Relaxed structures: I41md NbAs(101) on Cmc21 MoP2(010)

3 cells of NbAs(101) on 4 of MoP2(010), with [1-1-1] along [100]; the film is strained by +1.6% and −2.0% in the plane and +0.2% along its normal. The learned potential PET-MAD placed the film on the substrate, for up to three pairs of terminations. DFT then relaxed up to 6 Å on each side of the interface, with the rest of the substrate held and the rest of the film rigid, and the same atoms of each slab alone.

The interface (24 As, 24 Mo, 24 Nb and 48 P atoms), relaxed in r2SCAN+rVV10:
120
Lattice="-6.3114 0 0 -3.1557 -9.9801 0 0 0 43.2" pbc="T T F"
P -7.896 -6.391 6.905
P -4.74 -6.391 6.905
P -4.74 -1.401 6.905
P -1.584 -1.401 6.905
P -7.892 -8.075 8.307
P -4.737 -8.075 8.307
Mo -6.314 -5.008 8.258
Mo -3.158 -5.008 8.258
P -4.737 -3.085 8.307
P -1.581 -3.085 8.307
Mo -6.314 -0.018 8.258
Mo -3.158 -0.018 8.258
P -7.893 -5.581 9.99
P -4.737 -5.581 9.99
P -4.737 -0.591 9.99
P -1.581 -0.591 9.99
Mo -6.316 -7.491 10.222
Mo -3.16 -7.491 10.222
Mo -6.316 -2.501 10.222
Mo -3.16 -2.501 10.222
P -7.896 -8.972 11.427
P -4.74 -8.972 11.427
P -4.74 -3.982 11.427
P -1.584 -3.982 11.427
P -6.311 -6.504 12.519
P -3.156 -6.504 12.519
P -6.311 -1.514 12.519
P -3.156 -1.514 12.519
Mo -4.734 -4.99 13.717
Mo -1.578 -4.99 13.717
Mo -4.734 0 13.717
Mo -1.578 0 13.717
P -6.311 -8.077 13.988
P -3.156 -8.077 13.988
P -6.311 -3.087 13.988
P -3.156 -3.087 13.988
P -6.311 -5.582 15.536
P -3.156 -5.582 15.536
P -6.311 -0.592 15.536
P -3.156 -0.592 15.536
Mo -7.889 -7.485 15.807
Mo -4.734 -7.485 15.807
Mo -4.734 -2.495 15.807
Mo -1.578 -2.495 15.807
P -6.311 -8.999 17.005
P -3.156 -8.999 17.005
P -6.311 -4.009 17.005
P -3.156 -4.009 17.005
P -7.899 -6.489 18.11
P -4.738 -6.484 18.113
P -4.723 -1.505 18.092
P -1.589 -1.493 18.065
Mo -6.322 -9.968 19.294
Mo -6.31 -5.009 19.335
Mo -3.192 -5.008 19.348
Mo -6.296 -0.002 19.279
P -4.709 -3.101 19.539
P -1.573 -3.111 19.5
P -7.927 -8.076 19.597
P -4.726 -8.065 19.561
P -1.518 -0.729 20.972
P -7.939 -5.713 21.066
P -4.737 -0.563 21.184
Mo -6.33 -7.492 21.347
Mo -6.262 -2.49 21.271
Mo -3.12 -2.455 21.306
Mo -3.233 -7.525 21.436
P -4.808 -5.622 21.383
P -4.873 -9.091 22.249
P -1.536 -3.963 22.213
P -8.264 -9.196 22.89
P -4.632 -3.502 22.997
As -2.472 -1.338 23.811
As -6.475 -7.858 24.002
Nb -5.166 -5.685 24.225
As -7.627 -4.674 24.287
Nb -6.415 -2.435 24.41
Nb -4.134 -9.069 24.5
Nb -4.281 -0.001 25.206
Nb -2.218 -6.763 25.295
Nb -3.29 -3.346 25.293
As -4.503 -7.265 26.322
As -5.524 -4 26.345
As -0.241 -0.702 26.34
As -7.577 -8.265 27.18
As -2.346 -4.93 27.202
As -3.372 -1.574 27.171
Nb -5.255 -9.371 27.721
Nb -6.339 -6.054 27.73
Nb -1.072 -2.733 27.737
Nb -3.126 -6.994 28.545
Nb -4.177 -3.652 28.552
Nb -5.224 -0.34 28.562
As -5.408 -7.597 29.656
As -6.46 -4.271 29.656
As -1.201 -0.944 29.656
As -8.516 -8.529 30.473
As -3.256 -5.202 30.473
As -4.308 -1.875 30.473
Nb -6.208 -9.654 31.048
Nb -7.26 -6.327 31.048
Nb -2 -3 31.048
Nb -4.047 -7.263 31.877
Nb -5.099 -3.936 31.877
Nb -6.151 -0.609 31.877
As -6.356 -7.865 32.938
As -7.408 -4.539 32.938
As -2.149 -1.212 32.938
As -3.145 -8.817 33.856
As -4.197 -5.49 33.856
As -5.249 -2.163 33.856
Nb -7.092 -9.91 34.406
Nb -8.144 -6.583 34.406
Nb -2.885 -3.256 34.406
Nb -5.113 -7.594 35.083
Nb -6.165 -4.267 35.083
Nb -0.905 -0.941 35.083
As -7.208 -8.062 36.36
As -1.949 -4.735 36.36
As -3.001 -1.409 36.36

The strained slab of I41md NbAs(101) alone (24 As and 24 Nb atoms), relaxed in r2SCAN+rVV10:
48
Lattice="-6.3114 0 0 -3.1557 -9.9801 0 0 0 25.6" pbc="T T F"
As -6.689 -8.024 6.572
As -7.74 -4.698 6.572
As -2.481 -1.371 6.572
Nb -4.445 -9.152 7.203
Nb -5.497 -5.825 7.203
Nb -6.549 -2.498 7.203
Nb -2.197 -6.759 7.942
Nb -3.249 -3.432 7.942
Nb -4.301 -0.105 7.942
As -4.492 -7.346 9.016
As -5.544 -4.019 9.016
As -0.285 -0.692 9.016
As -7.61 -8.295 9.858
As -2.351 -4.968 9.858
As -3.402 -1.641 9.858
Nb -5.296 -9.419 10.406
Nb -6.348 -6.093 10.406
Nb -1.088 -2.766 10.406
Nb -3.153 -7.034 11.231
Nb -4.205 -3.707 11.231
Nb -5.257 -0.38 11.231
As -5.431 -7.641 12.34
As -6.483 -4.315 12.34
As -1.224 -0.988 12.34
As -8.539 -8.573 13.156
As -3.28 -5.246 13.156
As -4.332 -1.919 13.156
Nb -6.231 -9.698 13.732
Nb -7.283 -6.371 13.732
Nb -2.023 -3.045 13.732
Nb -4.071 -7.307 14.56
Nb -5.123 -3.98 14.56
Nb -6.174 -0.653 14.56
As -6.38 -7.909 15.622
As -7.431 -4.583 15.622
As -2.172 -1.256 15.622
As -3.168 -8.861 16.539
As -4.22 -5.534 16.539
As -5.272 -2.208 16.539
Nb -7.115 -9.954 17.089
Nb -8.167 -6.627 17.089
Nb -2.908 -3.301 17.089
Nb -5.136 -7.638 17.766
Nb -6.188 -4.311 17.766
Nb -0.928 -0.985 17.766
As -7.231 -8.106 19.044
As -1.972 -4.78 19.044
As -3.024 -1.453 19.044

The interface (24 As, 24 Mo, 24 Nb and 48 P atoms), relaxed in r2SCAN+rVV10:
120
Lattice="-6.3114 0 0 -3.1557 -9.9801 0 0 0 43.2" pbc="T T F"
P -7.896 -6.391 7.111
P -4.74 -6.391 7.111
P -4.74 -1.401 7.111
P -1.584 -1.401 7.111
P -7.892 -8.075 8.512
P -4.737 -8.075 8.512
Mo -6.314 -5.008 8.463
Mo -3.158 -5.008 8.463
P -4.737 -3.085 8.512
P -1.581 -3.085 8.512
Mo -6.314 -0.018 8.463
Mo -3.158 -0.018 8.463
P -7.893 -5.581 10.195
P -4.737 -5.581 10.195
P -4.737 -0.591 10.195
P -1.581 -0.591 10.195
Mo -6.316 -7.491 10.427
Mo -3.16 -7.491 10.427
Mo -6.316 -2.501 10.427
Mo -3.16 -2.501 10.427
P -7.896 -8.972 11.632
P -4.74 -8.972 11.632
P -4.74 -3.982 11.632
P -1.584 -3.982 11.632
P -6.311 -6.504 12.724
P -3.156 -6.504 12.724
P -6.311 -1.514 12.724
P -3.156 -1.514 12.724
Mo -4.734 -4.99 13.923
Mo -1.578 -4.99 13.923
Mo -4.734 0 13.923
Mo -1.578 0 13.923
P -6.311 -8.077 14.193
P -3.156 -8.077 14.193
P -6.311 -3.087 14.193
P -3.156 -3.087 14.193
P -6.311 -5.582 15.742
P -3.156 -5.582 15.742
P -6.311 -0.592 15.742
P -3.156 -0.592 15.742
Mo -7.889 -7.485 16.012
Mo -4.734 -7.485 16.012
Mo -4.734 -2.495 16.012
Mo -1.578 -2.495 16.012
P -6.311 -8.999 17.21
P -3.156 -8.999 17.21
P -6.311 -4.009 17.21
P -3.156 -4.009 17.21
P -7.885 -6.479 18.307
P -4.734 -6.484 18.301
P -4.727 -1.486 18.288
P -1.573 -1.493 18.297
Mo -9.45 -9.965 19.528
Mo -6.303 -9.978 19.512
Mo -6.324 -4.982 19.519
Mo -3.143 -4.997 19.545
P -4.708 -3.073 19.736
P -7.893 -8.06 19.761
P -4.742 -8.087 19.752
P -1.576 -3.077 19.762
P -4.751 -5.697 21.259
P -1.567 -0.591 21.293
P -4.677 -0.6 21.365
Mo -6.349 -7.513 21.515
P -7.906 -5.577 21.491
Mo -6.284 -2.436 21.504
Mo -3.223 -7.548 21.596
Mo -3.128 -2.499 21.569
P -4.731 -3.98 22.465
P -7.886 -8.911 22.74
P -4.979 -9.112 22.83
P -1.484 -3.817 22.861
As -3.921 -7.376 24.148
As -6.249 -1.379 24.065
As -5.228 -4.6 24.49
As -3.149 -2.169 24.735
As -7.358 -8.931 25.01
As -2.057 -5.644 25.138
Nb -4.947 -9.93 25.331
Nb -7.183 -3.365 25.517
Nb -6.062 -6.713 25.556
Nb -4.984 -1.028 26.318
Nb -2.835 -7.668 26.456
Nb -3.827 -4.253 26.472
As -5.137 -8.279 27.441
As -0.966 -1.559 27.415
As -6.177 -4.907 27.474
As -8.234 -9.215 28.311
As -4.042 -2.49 28.316
As -2.971 -5.85 28.353
Nb -6.973 -6.999 28.844
Nb -1.718 -3.631 28.841
Nb -2.776 -0.322 28.853
Nb -3.796 -7.922 29.677
Nb -4.848 -4.595 29.677
Nb -5.899 -1.268 29.677
As -6.075 -8.53 30.784
As -7.127 -5.204 30.784
As -1.868 -1.877 30.784
As -9.26 -9.489 31.608
As -4.001 -6.162 31.608
As -5.053 -2.835 31.608
Nb -7.978 -7.282 32.092
Nb -2.718 -3.955 32.092
Nb -3.77 -0.628 32.092
Nb -4.746 -8.205 33.05
Nb -5.798 -4.878 33.05
Nb -0.538 -1.551 33.05
As -7.098 -8.831 33.937
As -1.839 -5.504 33.937
As -2.891 -2.178 33.937
As -3.848 -9.757 35.116
As -4.9 -6.43 35.116
As -5.952 -3.103 35.116
Nb -2.427 -7.516 35.435
Nb -3.478 -4.189 35.435
Nb -4.53 -0.863 35.435
Nb -6.055 -8.598 36.141
Nb -7.107 -5.271 36.141
Nb -1.847 -1.944 36.141

The strained slab of I41md NbAs(101) alone (24 As and 24 Nb atoms), relaxed in r2SCAN+rVV10:
48
Lattice="-6.3114 0 0 -3.1557 -9.9801 0 0 0 25.6" pbc="T T F"
As -4.115 -7.902 6.831
As -5.167 -4.575 6.831
As -6.219 -1.248 6.831
As -7.308 -8.87 7.614
As -2.049 -5.543 7.614
As -3.1 -2.216 7.615
Nb -6.016 -6.672 8.177
Nb -7.068 -3.345 8.177
Nb -1.809 -0.019 8.177
Nb -2.829 -7.609 8.985
Nb -3.881 -4.283 8.985
Nb -4.933 -0.956 8.985
As -5.116 -8.22 10.116
As -6.168 -4.893 10.116
As -0.908 -1.567 10.116
As -8.232 -9.157 10.961
As -2.973 -5.83 10.961
As -4.025 -2.504 10.961
Nb -6.971 -6.955 11.521
Nb -1.711 -3.629 11.521
Nb -2.763 -0.302 11.521
Nb -3.767 -7.892 12.345
Nb -4.819 -4.565 12.345
Nb -5.871 -1.238 12.345
As -6.046 -8.5 13.452
As -7.098 -5.174 13.452
As -1.839 -1.847 13.452
As -9.231 -9.459 14.276
As -3.972 -6.132 14.276
As -5.024 -2.805 14.276
Nb -7.949 -7.252 14.76
Nb -2.69 -3.925 14.76
Nb -3.741 -0.598 14.76
Nb -4.717 -8.175 15.718
Nb -5.769 -4.848 15.718
Nb -0.509 -1.521 15.718
As -7.07 -8.801 16.605
As -1.81 -5.474 16.605
As -2.862 -2.148 16.605
As -3.819 -9.727 17.785
As -4.871 -6.4 17.785
As -5.923 -3.073 17.785
Nb -2.398 -7.486 18.103
Nb -3.45 -4.159 18.103
Nb -4.501 -0.833 18.103
Nb -6.026 -8.568 18.809
Nb -7.078 -5.241 18.809
Nb -1.819 -1.914 18.809
